Relaxed structures: P-3m1 PtSe2(0001) on Ia-3 Sc2O3(110)

11 cells of PtSe2(0001) on 2 of Sc2O3(110), with [5-4-10] along [001]; the film is strained by +5.0% and −1.6% in the plane and −2.2% along its normal. The learned potential PET-MAD placed the film on the substrate, for up to three pairs of terminations. DFT then relaxed up to 6 Å on each side of the interface, with the rest of the substrate held and the rest of the film rigid, and the same atoms of each slab alone.

The strained slab of P-3m1 PtSe2(0001) alone (33 Pt and 66 Se atoms), relaxed in r2SCAN+rVV10:
99
Lattice="5.6819 8.0354 0 -11.3638 8.0354 0 0 0 25.92" pbc="T T F"
Se -2.574 2.863 6.506
Se 1.043 3.593 6.506
Se -5.156 5.785 6.505
Se -1.541 6.514 6.505
Se 2.075 7.245 6.503
Se -7.738 8.708 6.505
Se -4.125 9.437 6.505
Se -0.508 10.168 6.505
Se -6.705 12.36 6.505
Se -3.09 13.089 6.505
Se -5.674 16.009 6.506
Pt -4.63 3.628 7.779
Pt -1.013 4.358 7.779
Pt 2.603 5.089 7.778
Pt -7.211 6.551 7.778
Pt -3.596 7.281 7.778
Pt 0.02 8.011 7.778
Pt 3.636 8.741 7.779
Pt -9.795 9.47 7.777
Pt -6.178 10.204 7.779
Pt -2.563 10.933 7.778
Pt -5.144 13.855 7.779
Se -0.484 2.201 9.037
Se -3.068 5.123 9.034
Se 0.549 5.855 9.035
Se 4.165 6.583 9.036
Se -9.265 7.315 9.037
Se -5.65 8.047 9.035
Se -2.035 8.776 9.036
Se 1.581 9.507 9.036
Se -8.234 10.967 9.036
Se -4.616 11.698 9.037
Se -1.002 12.43 9.037
Se 0.052 0.141 11.688
Se -2.53 3.063 11.688
Se 1.085 3.794 11.688
Se -5.113 5.985 11.688
Se -1.497 6.716 11.688
Se 2.119 7.446 11.688
Se -7.696 8.907 11.688
Se -4.08 9.638 11.688
Se -0.464 10.368 11.688
Se -6.663 12.56 11.688
Se -3.047 13.29 11.688
Pt -4.587 3.822 12.96
Pt -0.971 4.552 12.96
Pt 2.644 5.283 12.96
Pt -7.17 6.744 12.96
Pt -3.554 7.474 12.96
Pt 0.062 8.205 12.96
Pt 3.678 8.935 12.96
Pt -9.752 9.666 12.96
Pt -6.137 10.396 12.96
Pt -2.521 11.127 12.96
Pt -5.104 14.049 12.96
Se -0.445 2.389 14.231
Se -3.027 5.311 14.231
Se 0.589 6.041 14.231
Se 4.204 6.771 14.231
Se -9.226 7.502 14.231
Se -5.61 8.232 14.231
Se -1.994 8.963 14.231
Se 1.622 9.694 14.231
Se -8.193 11.154 14.231
Se -4.577 11.885 14.231
Se -0.961 12.616 14.231
Se 0.1 0.315 16.886
Se -2.483 3.237 16.886
Se 1.133 3.968 16.886
Se -5.066 6.159 16.886
Se -1.45 6.89 16.886
Se 2.166 7.62 16.886
Se -7.648 9.081 16.886
Se -4.033 9.812 16.886
Se -0.417 10.542 16.886
Se -6.615 12.734 16.886
Se -3 13.464 16.886
Pt -4.538 4.002 18.143
Pt -0.922 4.732 18.143
Pt 2.694 5.463 18.143
Pt -7.12 6.923 18.143
Pt -3.505 7.654 18.143
Pt 0.111 8.384 18.143
Pt 3.727 9.115 18.143
Pt -9.703 9.845 18.143
Pt -6.087 10.576 18.143
Pt -2.471 11.306 18.143
Pt -5.054 14.228 18.143
Se -0.393 2.576 19.417
Se -6.592 4.767 19.417
Se -2.976 5.498 19.417
Se 0.64 6.228 19.417
Se 4.256 6.959 19.417
Se -9.174 7.689 19.417
Se -5.559 8.42 19.417
Se -1.943 9.15 19.417
Se 1.673 9.881 19.417
Se -8.141 11.342 19.417
Se -4.526 12.072 19.417

The interface (144 O, 33 Pt, 96 Sc and 66 Se atoms), relaxed in r2SCAN+rVV10:
339
Lattice="5.6819 8.0354 0 -11.3638 8.0354 0 0 0 48" pbc="T T F"
O -3.457 3.939 6.573
O -6.298 11.974 6.573
O -0.845 1.969 6.654
O -3.686 10.005 6.654
Sc 1.154 2.233 6.827
O -5.919 6.439 6.788
O 2.603 6.439 6.788
O -8.202 9.745 6.806
O 0.32 9.745 6.806
Sc -1.688 10.268 6.827
Sc -1.477 3.997 6.996
Sc -7.118 8.003 7.009
Sc 1.405 8.003 7.009
Sc -4.318 12.033 6.996
O 0.702 4.106 7.135
O -2.139 12.142 7.135
Sc -4.03 5.791 7.161
O -1.932 6.009 7.156
Sc -6.871 13.826 7.161
O -4.773 14.044 7.156
Sc -6.973 10.88 8.166
Sc 1.55 10.88 8.166
O -8.107 7.025 8.401
O 0.416 7.025 8.401
Sc -6.882 5.304 8.476
Sc 1.641 5.304 8.476
O -6.138 8.913 8.46
O 2.385 8.913 8.46
O -10.431 9.222 8.482
O -1.908 9.222 8.482
Sc -1.226 1.265 8.559
Sc -4.067 9.301 8.559
O -4.878 4.728 8.705
O -3.774 7.262 8.719
O 4.749 7.262 8.719
O -7.719 12.763 8.705
O -2.062 3.25 8.763
Sc -1.66 7.117 8.809
O -4.903 11.286 8.763
Sc -4.501 15.153 8.809
O 0.826 4.019 9.966
O -7.861 10.264 10.04
O 0.662 10.264 10.04
O -2.015 12.054 9.966
Sc -7.327 8.178 10.103
Sc 1.195 8.178 10.103
O -2.176 5.679 10.249
O -5.017 13.715 10.249
Sc 1.421 2.01 10.34
Sc -4.273 6.023 10.324
Sc 4.25 6.023 10.324
Sc -1.42 10.045 10.34
O -6.356 6.352 10.364
O 2.167 6.352 10.364
O -0.673 1.783 10.565
Sc -1.213 3.865 10.563
O -9.325 8.019 10.635
O -0.803 8.019 10.635
O -3.514 9.818 10.565
Sc -4.054 11.9 10.563
Sc -6.9 4.879 11.787
Sc 1.623 4.879 11.787
O -4.743 4.787 11.945
O -3.659 7.308 11.871
O 4.864 7.308 11.871
O -6.5 8.759 11.877
O 2.023 8.759 11.877
O -7.584 12.823 11.945
Sc -1.623 6.744 12.035
Sc -7.305 10.762 12.035
Sc 1.218 10.762 12.035
Sc -4.464 14.78 12.035
O -2.428 3.15 12.125
O -5.269 11.186 12.125
O 1.902 2.818 12.194
O -0.413 5.013 12.199
O -0.939 10.853 12.194
O -3.254 13.048 12.199
Sc -1.623 1.148 12.283
Sc -4.464 9.183 12.283
O -6.621 5.987 13.527
O 1.902 5.987 13.527
Sc -4.464 6.17 13.527
Sc 4.059 6.17 13.527
O -9.194 7.935 13.453
O -0.671 7.935 13.453
O -0.413 2.155 13.701
O -3.254 10.191 13.701
Sc -1.421 4.018 13.775
O -2.428 5.88 13.849
Sc -7.102 8.035 13.775
Sc 1.42 8.035 13.775
Sc -4.261 12.053 13.775
O -5.269 13.916 13.849
Sc -9.741 9.901 14.023
Sc -1.218 9.901 14.023
O -7.584 10.084 14.023
O 0.939 10.084 14.023
O -5.011 8.136 14.097
O 3.512 8.136 14.097
Sc -9.741 6.888 15.266
Sc -1.218 6.888 15.266
O -2.428 3.023 15.351
O -0.413 4.885 15.425
O -4.743 5.217 15.356
O -5.269 11.058 15.351
O -3.254 12.921 15.425
O -7.584 13.253 15.356
Sc -1.218 1.291 15.515
Sc -6.9 5.309 15.515
Sc 1.623 5.309 15.515
Sc -4.059 9.327 15.515
O 1.902 3.248 15.604
O -0.939 11.283 15.604
O -7.705 7.311 15.673
O 0.818 7.311 15.673
O -10.546 8.762 15.678
O -2.023 8.762 15.678
Sc -4.464 3.157 15.763
Sc -7.305 11.192 15.763
O -4.864 8.032 16.932
O 3.659 8.032 16.932
Sc -1.623 4.161 17.006
O -2.17 6.255 17.006
Sc -4.464 12.197 17.006
O -5.011 14.29 17.006
O -7.852 9.715 17.181
O 0.671 9.715 17.181
Sc 1.42 2.009 17.254
O -0.671 2.338 17.328
Sc -4.261 6.027 17.254
Sc 4.261 6.027 17.254
Sc -1.421 10.044 17.254
O -3.512 10.374 17.328
O -6.353 5.798 17.503
O 2.17 5.798 17.503
Sc -6.9 7.892 17.503
Sc 1.623 7.892 17.503
O -3.659 4.021 17.576
O -6.5 12.056 17.576
Sc -1.218 0.861 18.746
Sc -4.059 8.896 18.746
O 2.023 3.291 18.83
O -0.818 4.742 18.836
O -0.818 11.326 18.83
O -3.659 12.777 18.836
O -10.425 8.805 18.904
O -1.902 8.805 18.904
Sc -1.623 6.744 18.994
Sc -7.305 10.762 18.994
Sc 1.218 10.762 18.994
Sc -4.464 14.78 18.994
O -8.11 7.168 19.084
O 0.413 7.168 19.084
Sc -7.305 5.165 19.242
Sc 1.218 5.165 19.242
O -3.78 6.836 19.152
O 4.743 6.836 19.152
O -6.095 9.03 19.158
O 2.428 9.03 19.158
O -3.512 3.917 20.412
O -6.353 11.952 20.412
O -0.939 1.969 20.485
Sc 1.218 2.152 20.485
O -3.78 10.005 20.485
Sc -1.623 10.188 20.485
Sc -1.421 4.018 20.734
O -6.095 6.173 20.66
O 2.428 6.173 20.66
Sc -7.102 8.035 20.734
Sc 1.42 8.035 20.734
Sc -4.261 12.053 20.734
O -8.11 9.898 20.807
O 0.413 9.898 20.807
Sc -4.059 5.883 20.982
O -1.902 6.066 20.982
Sc -6.9 13.919 20.982
O -4.743 14.101 20.982
O 0.671 4.119 21.056
O -2.17 12.154 21.056
Sc -4.049 2.882 22.199
Sc -6.886 10.92 22.205
O -8.122 7.033 22.295
O 0.401 7.031 22.291
O -10.424 9.213 22.3
O -1.894 9.21 22.304
Sc -1.223 1.29 22.439
Sc 1.648 5.303 22.448
O -6.088 8.9 22.377
O 2.437 8.896 22.355
Sc -4.057 9.324 22.44
Sc -6.886 5.302 22.453
O -3.779 7.269 22.543
O -2.018 3.308 22.641
O -4.868 4.748 22.615
O 4.749 7.269 22.559
O -4.847 11.342 22.641
O -7.687 12.791 22.63
Sc -1.644 7.176 22.672
Sc -4.487 15.214 22.676
O 0.828 3.99 23.877
Sc 1.227 8.141 23.924
Sc -7.314 8.151 23.937
O -7.896 10.246 23.874
O 0.645 10.224 23.876
O -1.991 11.998 23.895
O -2.198 5.702 24.123
O -5.009 13.729 24.142
Sc 1.411 1.997 24.225
O 2.163 6.34 24.241
Sc -1.422 10.002 24.241
Sc -4.314 6.034 24.274
Sc 4.228 6.049 24.301
O -6.375 6.343 24.265
O -0.679 1.779 24.412
O -3.519 9.794 24.42
Sc -1.232 3.886 24.526
Sc -4.063 11.895 24.527
O -9.336 8.024 24.559
O -0.814 8.009 24.572
O -4.789 4.668 25.648
Sc 1.617 4.788 25.588
O 2.108 8.759 25.647
Sc -1.184 12.773 25.6
O -6.553 8.783 25.724
O -7.664 12.766 25.706
Sc -1.675 6.711 25.771
O -3.611 7.347 25.8
O 5.012 7.386 25.83
Sc 1.23 10.746 25.753
Sc -7.345 10.794 25.767
Sc -4.43 14.74 25.777
Sc -4.654 9.101 25.941
O -5.27 11.079 25.934
O 1.921 2.784 26.047
O -2.384 3.07 25.987
O -0.336 5.236 26.018
Sc 3.975 9.166 25.985
O -0.845 10.749 26.07
O -3.131 13.221 26.074
Se -0.034 2.228 28.495
Se -2.611 5.21 28.52
Se -8.84 7.389 28.546
Se -1.598 8.791 28.544
Se -6.268 4.476 28.572
Se 1.065 5.882 28.571
Se 4.585 6.579 28.587
Se 1.982 9.579 28.576
Se -4.172 11.722 28.593
Se -5.162 8.142 28.654
Se -7.733 10.997 28.665
Pt -4.184 3.699 29.816
Pt -0.564 4.403 29.783
Pt -6.772 6.602 29.842
Pt 0.471 8.05 29.835
Pt 4.08 8.789 29.818
Pt -9.358 9.509 29.837
Pt -2.116 10.991 29.847
Pt 3.061 5.13 29.914
Pt -3.126 7.323 29.882
Pt -5.707 10.259 29.946
Pt -4.699 13.902 29.858
Se -2.126 2.934 31.05
Se 1.451 3.613 31.113
Se -4.726 5.835 31.108
Se -1.07 6.526 31.084
Se 2.52 7.294 31.112
Se -10.935 8.035 31.081
Se -0.035 10.215 31.093
Se -2.63 13.135 31.087
Se -7.329 8.751 31.151
Se -3.626 9.492 31.165
Se -6.224 12.421 31.173
Se -0.086 2.048 33.679
Se -2.669 4.97 33.679
Se 0.947 5.7 33.679
Se -8.867 7.161 33.679
Se -5.251 7.892 33.679
Se -1.636 8.622 33.679
Se 1.98 9.353 33.679
Se -7.834 10.814 33.679
Se -4.218 11.544 33.679
Se -0.602 12.275 33.679
Se -6.801 14.466 33.679
Pt -4.228 3.481 34.952
Pt -0.612 4.211 34.952
Pt 3.004 4.942 34.952
Pt -6.81 6.403 34.952
Pt -3.195 7.133 34.952
Pt 0.421 7.864 34.952
Pt 4.037 8.594 34.952
Pt -9.393 9.325 34.952
Pt -5.777 10.055 34.952
Pt -2.161 10.786 34.952
Pt -4.744 13.708 34.952
Se -2.172 2.723 36.223
Se 1.444 3.453 36.223
Se -4.755 5.644 36.223
Se -1.139 6.375 36.223
Se 2.477 7.105 36.223
Se -10.953 7.836 36.223
Se -7.337 8.566 36.223
Se -3.721 9.297 36.223
Se -0.106 10.027 36.223
Se -6.304 12.219 36.223
Se -2.688 12.949 36.223
Se -0.133 1.874 38.877
Se -2.716 4.796 38.877
Se 0.9 5.526 38.877
Se -8.914 6.987 38.877
Se -5.299 7.718 38.877
Se -1.683 8.448 38.877
Se 1.933 9.178 38.877
Se -7.881 10.639 38.877
Se -4.266 11.37 38.877
Se -0.65 12.101 38.877
Se -6.848 14.292 38.877
Pt -4.277 3.301 40.134
Pt -0.661 4.032 40.134
Pt 2.954 4.762 40.134
Pt -6.86 6.223 40.134
Pt -3.244 6.954 40.134
Pt 0.372 7.684 40.134
Pt 3.988 8.415 40.134
Pt -9.442 9.145 40.134
Pt -5.827 9.875 40.134
Pt -2.211 10.606 40.134
Pt -4.794 13.528 40.134
Se -2.223 2.535 41.408
Se 1.393 3.266 41.408
Se -4.806 5.457 41.408
Se -1.19 6.188 41.408
Se 2.426 6.918 41.408
Se -7.388 8.379 41.408
Se -3.773 9.11 41.408
Se -0.157 9.84 41.408
Se -6.355 12.031 41.408
Se -2.74 12.762 41.408
Se -5.322 15.684 41.408
